Relaxed structures from a DFT study of Cr on Ir's site at the intrinsic stacking fault on (111) in Ir (Fm-3m)

They can include metastable forms and reference structures, such as a clean host or a free molecule. Learned potentials proposed many of the starting structures, and made any amorphous part.

A guest at one site (CrIr131, net moment 1.3 μB), relaxed in r2SCAN:
132
Lattice="8.1569 -4.7094 0 0 9.4187 0 0 0 24.4309" pbc="T T T"
Ir 6.799 -2.353 -0.001
Ir 0.004 0.002 0.002
Ir 2.719 0.013 0.014
Ir 5.434 0.002 0.002
Ir 8.156 -0.002 -0.001
Ir 1.37 2.348 0.014
Ir 4.067 2.348 0.014
Ir 6.796 2.357 -0.001
Ir 2.719 4.705 0.002
Ir 5.439 4.707 -0.001
Ir 1.362 7.064 -0.001
Ir 4.076 7.064 -0.001
Ir 5.438 -3.14 2.215
Ir 1.373 -0.762 2.215
Ir 4.065 -0.762 2.215
Ir 6.798 -0.785 2.215
Ir 0.026 1.57 2.215
Cr 2.719 1.57 2.215
Ir 5.412 1.57 2.215
Ir 1.372 3.902 2.215
Ir 4.065 3.902 2.215
Ir 6.797 3.924 2.215
Ir 0 6.279 2.215
Ir 2.719 6.279 2.215
Ir 2.719 -1.565 4.428
Ir 5.439 -1.568 4.431
Ir 1.371 0.791 4.416
Ir 4.067 0.791 4.416
Ir 6.796 0.783 4.431
Ir 0.004 3.137 4.428
Ir 2.719 3.127 4.416
Ir 5.434 3.137 4.428
Ir 8.156 3.142 4.431
Ir 1.362 5.494 4.431
Ir 4.076 5.494 4.431
Ir 6.799 5.492 4.431
Ir 4.079 -2.351 6.655
Ir 6.8 -2.357 6.655
Ir 2.719 0.002 6.653
Ir 5.443 -0.003 6.666
Ir 1.361 2.354 6.653
Ir 4.077 2.354 6.653
Ir 6.795 2.352 6.655
Ir 0.003 4.708 6.655
Ir 2.719 4.715 6.666
Ir 5.435 4.708 6.655
Ir 8.152 4.707 6.666
Ir 1.359 7.067 6.655
Ir 5.438 -3.14 8.872
Ir 1.36 -0.785 8.873
Ir 4.078 -0.785 8.873
Ir 6.797 -0.785 8.87
Ir 0 1.57 8.873
Ir 2.719 1.57 8.867
Ir 5.438 1.57 8.873
Ir 1.359 3.924 8.873
Ir 4.079 3.924 8.873
Ir 6.798 3.925 8.87
Ir 0 6.279 8.872
Ir 2.719 6.279 8.87
Ir 6.797 -3.925 11.086
Ir 5.438 -1.57 11.086
Ir 8.156 -1.569 11.085
Ir 1.36 0.785 11.086
Ir 4.077 0.785 11.086
Ir 6.797 0.785 11.086
Ir 2.719 3.138 11.086
Ir 5.439 3.14 11.085
Ir 1.36 5.494 11.086
Ir 4.078 5.494 11.086
Ir 0 7.849 11.086
Ir 2.719 7.848 11.085
Ir 5.438 -3.14 13.332
Ir 1.359 -0.785 13.333
Ir 4.079 -0.785 13.333
Ir 6.797 -0.785 13.334
Ir 0 1.57 13.333
Ir 2.719 1.57 13.332
Ir 5.438 1.57 13.333
Ir 1.36 3.925 13.333
Ir 4.078 3.925 13.333
Ir 6.798 3.925 13.334
Ir 0 6.279 13.332
Ir 2.719 6.278 13.334
Ir 6.797 -3.925 15.549
Ir 2.719 -1.57 15.548
Ir 5.438 -1.57 15.549
Ir 1.36 0.785 15.547
Ir 4.078 0.785 15.547
Ir 6.798 0.785 15.549
Ir 0 3.14 15.548
Ir 2.719 3.139 15.547
Ir 5.438 3.14 15.548
Ir 1.36 5.495 15.549
Ir 4.078 5.495 15.549
Ir 0 7.849 15.549
Ir 4.078 -2.355 17.763
Ir 6.797 -2.354 17.763
Ir 2.719 0 17.763
Ir 5.439 -0.001 17.765
Ir 1.36 2.354 17.763
Ir 4.078 2.354 17.763
Ir 6.797 2.355 17.763
Ir 0 4.709 17.763
Ir 2.719 4.711 17.765
Ir 5.438 4.709 17.763
Ir 8.156 4.709 17.765
Ir 1.36 7.064 17.763
Ir 5.438 -3.14 19.988
Ir 1.359 -0.785 19.987
Ir 4.079 -0.785 19.987
Ir 6.798 -0.785 19.991
Ir 0 1.569 19.987
Ir 2.719 1.57 19.992
Ir 5.438 1.569 19.987
Ir 1.36 3.925 19.987
Ir 4.078 3.925 19.987
Ir 6.797 3.924 19.991
Ir 0 6.279 19.988
Ir 2.719 6.28 19.991
Ir 6.8 -3.922 22.21
Ir 5.435 -1.569 22.21
Ir 8.152 -1.567 22.199
Ir 1.362 0.786 22.212
Ir 4.076 0.786 22.212
Ir 6.795 0.787 22.21
Ir 2.719 3.137 22.212
Ir 5.443 3.142 22.199
Ir 1.359 5.491 22.21
Ir 4.079 5.491 22.21
Ir 2.719 7.843 22.199
Ir 0.003 7.85 22.21

A guest at one site (CrIr131, net moment 1.3 μB), relaxed in r2SCAN:
132
Lattice="8.1569 -4.7094 0 0 9.4187 0 0 0 24.4309" pbc="T T T"
Ir 5.438 -3.139 2.216
Ir 1.359 -0.785 2.217
Ir 4.08 -0.786 2.219
Ir 6.797 -0.785 2.216
Ir 0 1.57 2.217
Ir 2.719 1.57 2.217
Ir 5.438 1.57 2.216
Ir 1.359 3.927 2.219
Ir 4.079 3.924 2.216
Ir 6.795 3.923 2.219
Ir 0 6.279 2.216
Ir 2.719 6.279 2.216
Ir 6.798 -3.925 4.437
Ir 2.719 -1.569 4.437
Ir 5.439 -1.57 4.441
Ir 1.359 0.785 4.442
Ir 4.078 0.785 4.437
Ir 6.797 0.785 4.438
Ir 0.001 3.139 4.437
Ir 2.718 3.139 4.437
Ir 5.437 3.139 4.441
Ir 1.359 5.495 4.441
Ir 4.078 5.494 4.438
Ir 0 7.85 4.437
Ir 4.076 -2.354 6.665
Ir 6.791 -2.351 6.653
Ir 0.002 0.001 6.667
Ir 2.717 0.001 6.667
Ir 5.437 0.002 6.665
Ir 1.359 2.353 6.667
Ir 4.085 2.359 6.653
Ir 6.8 2.355 6.665
Ir -0.001 4.707 6.665
Ir 2.72 4.707 6.665
Ir 5.439 4.711 6.665
Ir 1.359 7.056 6.653
Ir 5.441 -3.138 8.881
Ir 1.359 -0.771 8.897
Ir 4.072 -0.781 8.882
Ir 6.797 -0.789 8.881
Ir 0.012 1.563 8.897
Ir 2.707 1.563 8.897
Ir 5.435 1.572 8.881
Ir 1.359 3.917 8.882
Ir 4.078 3.921 8.881
Ir 6.804 3.928 8.882
Ir 0.003 6.281 8.881
Ir 2.716 6.281 8.881
Ir 6.821 -3.927 11.089
Ir 5.435 -1.568 11.089
Ir 2.71 -1.548 11.089
Cr 1.359 0.785 11.111
Ir 4.055 0.782 11.089
Ir 6.797 0.785 11.09
Ir 0.014 3.121 11.089
Ir 2.705 3.121 11.089
Ir 5.44 3.141 11.089
Ir 1.359 5.491 11.089
Ir 4.078 5.494 11.09
Ir 0.009 7.871 11.089
Ir 5.44 -3.141 13.328
Ir 1.359 -0.783 13.306
Ir 4.076 -0.783 13.328
Ir 6.8 -0.786 13.328
Ir 0.002 1.569 13.306
Ir 2.717 1.569 13.306
Ir 5.435 1.568 13.328
Ir 1.359 3.921 13.328
Ir 4.076 3.923 13.328
Ir 6.8 3.926 13.328
Ir 0 6.282 13.328
Ir 2.719 6.282 13.328
Ir 2.72 -1.568 15.543
Ir 5.439 -1.571 15.543
Ir 1.359 0.785 15.53
Ir 4.077 0.783 15.543
Ir 6.797 0.785 15.542
Ir 0.002 3.14 15.543
Ir 2.717 3.14 15.543
Ir 5.436 3.139 15.543
Ir 8.156 3.142 15.543
Ir 1.359 5.496 15.543
Ir 4.078 5.494 15.542
Ir 6.799 5.492 15.543
Ir 4.079 -2.354 17.758
Ir 6.798 -2.355 17.76
Ir 0.001 0.001 17.757
Ir 2.718 0.001 17.757
Ir 5.438 0 17.758
Ir 1.359 2.353 17.757
Ir 4.078 2.354 17.76
Ir 6.797 2.355 17.758
Ir 0 4.709 17.758
Ir 2.719 4.709 17.758
Ir 5.438 4.709 17.758
Ir 1.359 7.065 17.76
Ir 5.437 -3.139 19.983
Ir 1.359 -0.785 19.985
Ir 4.078 -0.785 19.984
Ir 6.797 -0.785 19.983
Ir 0 1.57 19.985
Ir 2.719 1.57 19.985
Ir 5.439 1.57 19.983
Ir 1.359 3.924 19.984
Ir 4.079 3.925 19.983
Ir 6.798 3.925 19.984
Ir 0 6.278 19.983
Ir 2.719 6.278 19.983
Ir 6.797 -3.924 22.205
Ir 2.719 -1.57 22.205
Ir 5.437 -1.569 22.205
Ir 1.359 0.785 22.204
Ir 4.078 0.785 22.205
Ir 6.797 0.785 22.204
Ir 0 3.14 22.205
Ir 2.719 3.14 22.205
Ir 5.439 3.14 22.205
Ir 1.359 5.494 22.205
Ir 4.078 5.494 22.204
Ir 0 7.849 22.205
Ir 4.078 -2.355 24.427
Ir 6.797 -2.355 24.426
Ir 0.001 0 24.426
Ir 2.718 0 24.426
Ir 5.438 0 24.427
Ir 1.359 2.354 24.426
Ir 4.078 2.355 24.426
Ir 6.797 2.355 24.427
Ir 0 4.709 24.427
Ir 2.719 4.709 24.427
Ir 5.438 4.709 24.427
Ir 1.359 7.064 24.426

A guest at one site (CrIr131, net moment 1.2 μB), relaxed in r2SCAN:
132
Lattice="8.1569 -4.7094 0 0 9.4187 0 0 0 24.4309" pbc="T T T"
Ir 5.439 -0.001 -0.002
Ir 2.719 4.711 -0.002
Ir 8.156 4.709 -0.002
Ir 5.438 -3.14 2.218
Ir 1.359 -0.785 2.216
Ir 4.079 -0.785 2.216
Ir 6.799 -0.786 2.22
Ir 0 1.569 2.216
Ir 2.719 1.57 2.221
Ir 5.438 1.569 2.216
Ir 1.36 3.925 2.216
Ir 4.078 3.925 2.216
Ir 6.796 3.924 2.22
Ir 0 6.279 2.218
Ir 2.719 6.281 2.22
Ir 6.8 -3.922 4.439
Ir 5.435 -1.569 4.439
Ir 8.153 -1.567 4.43
Ir 1.362 0.786 4.441
Ir 4.076 0.786 4.441
Ir 6.795 0.787 4.439
Ir 2.719 3.137 4.441
Ir 5.442 3.142 4.43
Ir 1.359 5.491 4.439
Ir 4.079 5.491 4.439
Ir 2.719 7.844 4.43
Ir 0.003 7.85 4.439
Ir 6.798 -2.353 6.664
Ir 0.004 0.002 6.666
Ir 2.719 0.012 6.677
Ir 5.434 0.002 6.666
Ir 8.156 -0.001 6.664
Ir 1.37 2.349 6.677
Ir 4.068 2.349 6.677
Ir 6.797 2.356 6.664
Ir 2.719 4.705 6.666
Ir 5.439 4.708 6.664
Ir 1.361 7.064 6.664
Ir 4.077 7.064 6.664
Ir 5.438 -3.14 8.876
Ir 1.374 -0.761 8.875
Ir 4.064 -0.761 8.875
Ir 6.798 -0.785 8.875
Ir 0.028 1.571 8.875
Cr 2.719 1.57 8.895
Ir 5.41 1.571 8.875
Ir 1.373 3.9 8.875
Ir 4.065 3.9 8.875
Ir 6.797 3.924 8.875
Ir 0 6.279 8.876
Ir 2.719 6.28 8.875
Ir 6.799 -3.925 11.085
Ir 2.719 -1.565 11.083
Ir 5.437 -1.568 11.085
Ir 1.368 0.79 11.065
Ir 4.07 0.79 11.065
Ir 6.796 0.784 11.085
Ir 0.004 3.137 11.083
Ir 2.719 3.13 11.065
Ir 5.434 3.137 11.083
Ir 1.361 5.493 11.085
Ir 4.077 5.493 11.085
Ir 0.001 7.851 11.085
Ir 5.438 -3.14 13.33
Ir 8.156 -3.138 13.331
Ir 4.078 -0.787 13.331
Ir 6.796 -0.784 13.331
Ir 2.719 1.57 13.316
Ir 5.439 1.571 13.331
Ir 1.358 3.925 13.331
Ir 4.08 3.925 13.331
Ir 6.798 3.925 13.331
Ir 0 6.279 13.33
Ir 2.719 6.278 13.331
Ir 1.36 8.632 13.331
Ir 6.798 -3.924 15.544
Ir 2.719 -1.57 15.548
Ir 5.437 -1.569 15.544
Ir 1.361 0.786 15.541
Ir 4.077 0.786 15.541
Ir 6.797 0.785 15.544
Ir 0 3.14 15.548
Ir 2.719 3.138 15.541
Ir 5.438 3.14 15.548
Ir 1.359 5.493 15.544
Ir 4.078 5.493 15.544
Ir 0.001 7.849 15.544
Ir 4.078 -2.354 17.76
Ir 6.798 -2.355 17.76
Ir 0 0 17.759
Ir 2.719 0.001 17.76
Ir 5.438 0 17.759
Ir 1.36 2.354 17.76
Ir 4.077 2.354 17.76
Ir 6.797 2.355 17.76
Ir 0 4.709 17.76
Ir 2.719 4.709 17.759
Ir 5.438 4.709 17.76
Ir 1.36 7.065 17.76
Ir 5.438 -3.14 19.985
Ir 1.359 -0.785 19.985
Ir 4.078 -0.785 19.985
Ir 6.797 -0.785 19.986
Ir 0 1.57 19.985
Ir 2.719 1.57 19.986
Ir 5.438 1.57 19.985
Ir 1.359 3.925 19.985
Ir 4.079 3.925 19.985
Ir 6.798 3.925 19.986
Ir 0 6.279 19.985
Ir 2.719 6.278 19.986
Ir 6.798 -3.924 22.207
Ir 2.719 -1.57 22.206
Ir 5.438 -1.57 22.207
Ir 1.36 0.785 22.205
Ir 4.078 0.785 22.205
Ir 6.797 0.785 22.207
Ir 0 3.14 22.206
Ir 2.719 3.139 22.205
Ir 5.438 3.14 22.206
Ir 1.36 5.494 22.207
Ir 4.078 5.494 22.207
Ir 0 7.849 22.207
Ir 4.078 -2.355 24.427
Ir 6.797 -2.355 24.427
Ir 2.719 0 24.427
Ir 1.36 2.354 24.427
Ir 4.078 2.354 24.427
Ir 6.798 2.355 24.427
Ir 0 4.709 24.427
Ir 5.438 4.709 24.427
Ir 1.359 7.064 24.427

A guest at one site (CrIr131, net moment 1.2 μB), relaxed in r2SCAN:
132
Lattice="8.1569 -4.7094 0 0 9.4187 0 0 0 24.4309" pbc="T T T"
Ir 4.079 -2.355 -0.001
Ir 0 0 0.001
Ir 4.078 2.354 -0.001
Ir 0 4.71 -0.001
Ir 5.433 -3.137 2.209
Ir 1.357 -0.784 2.22
Ir 4.076 -0.783 2.219
Ir 6.797 -0.788 2.219
Ir 0 1.567 2.22
Ir 2.723 1.572 2.209
Ir 5.441 1.571 2.219
Ir 1.36 3.922 2.219
Ir 4.081 3.927 2.219
Ir 6.799 3.926 2.22
Ir 0 6.274 2.209
Ir 2.716 6.28 2.219
Ir 2.715 -1.568 4.441
Ir 5.437 -1.572 4.438
Ir 4.077 0.787 4.438
Ir 6.8 0.785 4.438
Ir 0 3.135 4.441
Ir 2.72 3.137 4.438
Ir 5.442 3.142 4.441
Ir 1.357 5.494 4.438
Ir 4.08 5.496 4.438
Ir 6.808 -3.931 4.453
Ir 1.348 0.779 4.453
Ir 0 7.862 4.453
Ir 4.078 -2.354 6.659
Ir 6.81 -2.377 6.659
Cr 0 0 6.657
Ir 2.693 0 6.659
Ir 5.438 0 6.659
Ir 1.347 2.332 6.659
Ir 4.079 2.355 6.659
Ir 6.811 2.377 6.659
Ir 0 4.709 6.659
Ir 2.719 4.709 6.659
Ir 5.464 4.71 6.659
Ir 1.346 7.086 6.659
Ir 5.441 -3.142 8.866
Ir 1.345 -0.777 8.855
Ir 4.076 -0.787 8.87
Ir 6.8 -0.786 8.87
Ir 0 1.553 8.855
Ir 2.716 1.568 8.866
Ir 5.438 1.573 8.87
Ir 1.357 3.923 8.87
Ir 4.081 3.923 8.87
Ir 6.812 3.933 8.855
Ir 0 6.283 8.866
Ir 2.719 6.282 8.87
Ir 6.798 -3.925 11.083
Ir 2.722 -1.572 11.096
Ir 5.44 -1.57 11.083
Ir 1.359 0.785 11.083
Ir 4.077 0.784 11.083
Ir 6.797 0.787 11.083
Ir 0 3.143 11.096
Ir 2.717 3.139 11.083
Ir 5.435 3.138 11.096
Ir 1.36 5.496 11.083
Ir 4.08 5.493 11.083
Ir 0 7.849 11.083
Ir 5.437 -3.139 13.333
Ir 1.36 -0.785 13.33
Ir 4.077 -0.785 13.332
Ir 6.798 -0.786 13.332
Ir 0 1.571 13.33
Ir 2.72 1.57 13.333
Ir 5.439 1.571 13.332
Ir 1.359 3.923 13.332
Ir 4.079 3.925 13.332
Ir 6.797 3.924 13.33
Ir 0 6.278 13.333
Ir 2.718 6.28 13.332
Ir 6.798 -3.925 15.546
Ir 2.719 -1.57 15.547
Ir 5.438 -1.57 15.546
Ir 1.359 0.784 15.546
Ir 4.078 0.785 15.546
Ir 6.797 0.785 15.546
Ir 0 3.14 15.547
Ir 2.719 3.14 15.546
Ir 5.438 3.139 15.547
Ir 1.36 5.495 15.546
Ir 4.079 5.494 15.546
Ir 0 7.85 15.546
Ir 4.078 -2.355 17.763
Ir 6.797 -2.355 17.762
Ir 0 0 17.761
Ir 2.719 0 17.762
Ir 5.438 0 17.761
Ir 1.359 2.354 17.762
Ir 4.079 2.355 17.763
Ir 6.798 2.355 17.762
Ir 0 4.709 17.763
Ir 2.719 4.709 17.761
Ir 5.438 4.709 17.762
Ir 1.359 7.064 17.762
Ir 5.438 -3.139 19.987
Ir 1.359 -0.785 19.986
Ir 4.079 -0.785 19.987
Ir 6.797 -0.785 19.987
Ir 0 1.57 19.986
Ir 2.719 1.57 19.987
Ir 5.438 1.57 19.987
Ir 1.36 3.925 19.987
Ir 4.078 3.924 19.987
Ir 6.798 3.925 19.986
Ir 0 6.279 19.987
Ir 2.719 6.279 19.987
Ir 6.798 -3.925 22.207
Ir 2.72 -1.57 22.209
Ir 5.438 -1.57 22.207
Ir 1.359 0.784 22.207
Ir 4.079 0.785 22.207
Ir 6.797 0.785 22.207
Ir 0 3.141 22.209
Ir 2.719 3.14 22.207
Ir 5.437 3.139 22.209
Ir 1.359 5.494 22.207
Ir 4.078 5.494 22.207
Ir 0 7.85 22.207
Ir 6.798 -2.355 24.426
Ir 2.719 0 24.426
Ir 5.438 0 24.428
Ir 1.359 2.355 24.426
Ir 6.797 2.355 24.426
Ir 2.719 4.709 24.428
Ir 5.438 4.709 24.426
Ir 1.36 7.065 24.426

A guest at one site (CrIr131, net moment 1.3 μB), relaxed in r2SCAN:
132
Lattice="8.1569 -4.7094 0 0 9.4187 0 0 0 24.4309" pbc="T T T"
Ir 5.441 -3.142 2.208
Ir 1.348 -0.778 2.196
Ir 4.077 -0.787 2.211
Ir 6.8 -0.785 2.211
Ir 0 1.556 2.196
Ir 2.715 1.568 2.208
Ir 5.437 1.572 2.211
Ir 1.357 3.924 2.211
Ir 4.08 3.922 2.211
Ir 6.809 3.931 2.196
Ir 0 6.283 2.208
Ir 2.72 6.282 2.211
Ir 6.799 -3.926 4.429
Ir 2.724 -1.573 4.441
Ir 5.441 -1.571 4.43
Ir 1.357 0.784 4.429
Ir 4.076 0.783 4.43
Ir 6.797 0.788 4.43
Ir 0 3.145 4.441
Ir 2.716 3.139 4.43
Ir 5.433 3.137 4.441
Ir 1.36 5.497 4.43
Ir 4.081 5.492 4.43
Ir 0 7.851 4.429
Ir 4.077 -2.354 6.655
Ir 6.797 -2.355 6.658
Ir 0 0 6.653
Ir 2.719 0 6.658
Ir 5.438 0 6.657
Ir 1.36 2.354 6.658
Ir 4.08 2.356 6.655
Ir 6.798 2.355 6.658
Ir 0 4.708 6.655
Ir 2.719 4.709 6.657
Ir 5.438 4.71 6.658
Ir 1.359 7.064 6.658
Ir 5.437 -3.139 8.87
Ir 1.359 -0.785 8.872
Ir 4.079 -0.785 8.873
Ir 6.797 -0.785 8.873
Ir 0 1.569 8.872
Ir 2.72 1.571 8.87
Ir 5.438 1.57 8.873
Ir 1.359 3.925 8.873
Ir 4.078 3.924 8.873
Ir 6.798 3.925 8.872
Ir 0 6.278 8.87
Ir 2.719 6.279 8.873
Ir 6.798 -3.925 11.087
Ir 2.718 -1.569 11.087
Ir 5.438 -1.57 11.087
Ir 1.359 0.785 11.087
Ir 4.078 0.785 11.087
Ir 6.797 0.785 11.087
Ir 0 3.139 11.087
Ir 2.719 3.139 11.087
Ir 5.438 3.14 11.087
Ir 1.359 5.494 11.087
Ir 4.079 5.494 11.087
Ir 0 7.849 11.087
Ir 5.438 -3.14 13.334
Ir 1.359 -0.785 13.334
Ir 4.078 -0.785 13.335
Ir 6.797 -0.785 13.335
Ir 0 1.569 13.334
Ir 2.718 1.569 13.334
Ir 5.438 1.57 13.335
Ir 1.359 3.924 13.335
Ir 4.079 3.924 13.335
Ir 6.798 3.925 13.334
Ir 0 6.28 13.334
Ir 2.719 6.279 13.335
Ir 6.798 -3.925 15.549
Ir 5.438 -1.57 15.548
Ir 1.359 0.785 15.549
Ir 4.079 0.785 15.548
Ir 6.797 0.785 15.548
Ir 2.719 3.14 15.548
Ir 1.359 5.494 15.548
Ir 4.078 5.494 15.548
Ir 0 7.849 15.549
Ir 2.72 -1.571 15.551
Ir 0 3.141 15.551
Ir 5.437 3.139 15.551
Ir 4.08 -2.356 17.767
Ir 6.798 -2.355 17.763
Ir 0 0 17.768
Ir 2.719 0 17.763
Ir 5.438 0 17.764
Ir 1.359 2.355 17.763
Ir 4.077 2.354 17.767
Ir 6.797 2.355 17.763
Ir 0 4.711 17.767
Ir 2.719 4.709 17.764
Ir 5.438 4.709 17.763
Ir 1.36 7.064 17.763
Ir 5.433 -3.137 19.98
Ir 1.357 -0.784 19.992
Ir 4.076 -0.783 19.991
Ir 6.797 -0.788 19.991
Ir 0 1.567 19.992
Ir 2.724 1.573 19.98
Ir 5.441 1.571 19.991
Ir 1.36 3.921 19.991
Ir 4.081 3.927 19.991
Ir 6.799 3.926 19.992
Ir 0 6.273 19.98
Ir 2.716 6.28 19.991
Ir 6.809 -3.931 22.225
Ir 2.715 -1.568 22.213
Ir 5.437 -1.572 22.21
Ir 1.348 0.778 22.225
Ir 4.077 0.787 22.21
Ir 6.8 0.785 22.21
Ir 0 3.135 22.213
Ir 2.72 3.137 22.21
Ir 5.441 3.142 22.213
Ir 1.357 5.495 22.21
Ir 4.08 5.497 22.21
Ir 0 7.862 22.225
Ir 4.078 -2.355 24.426
Ir 6.81 -2.377 24.426
Cr 0 0 24.426
Ir 2.693 0 24.426
Ir 5.438 0 24.426
Ir 1.346 2.332 24.426
Ir 4.078 2.355 24.426
Ir 6.81 2.377 24.426
Ir 0 4.709 24.426
Ir 2.719 4.709 24.426
Ir 5.464 4.709 24.426
Ir 1.346 7.087 24.426
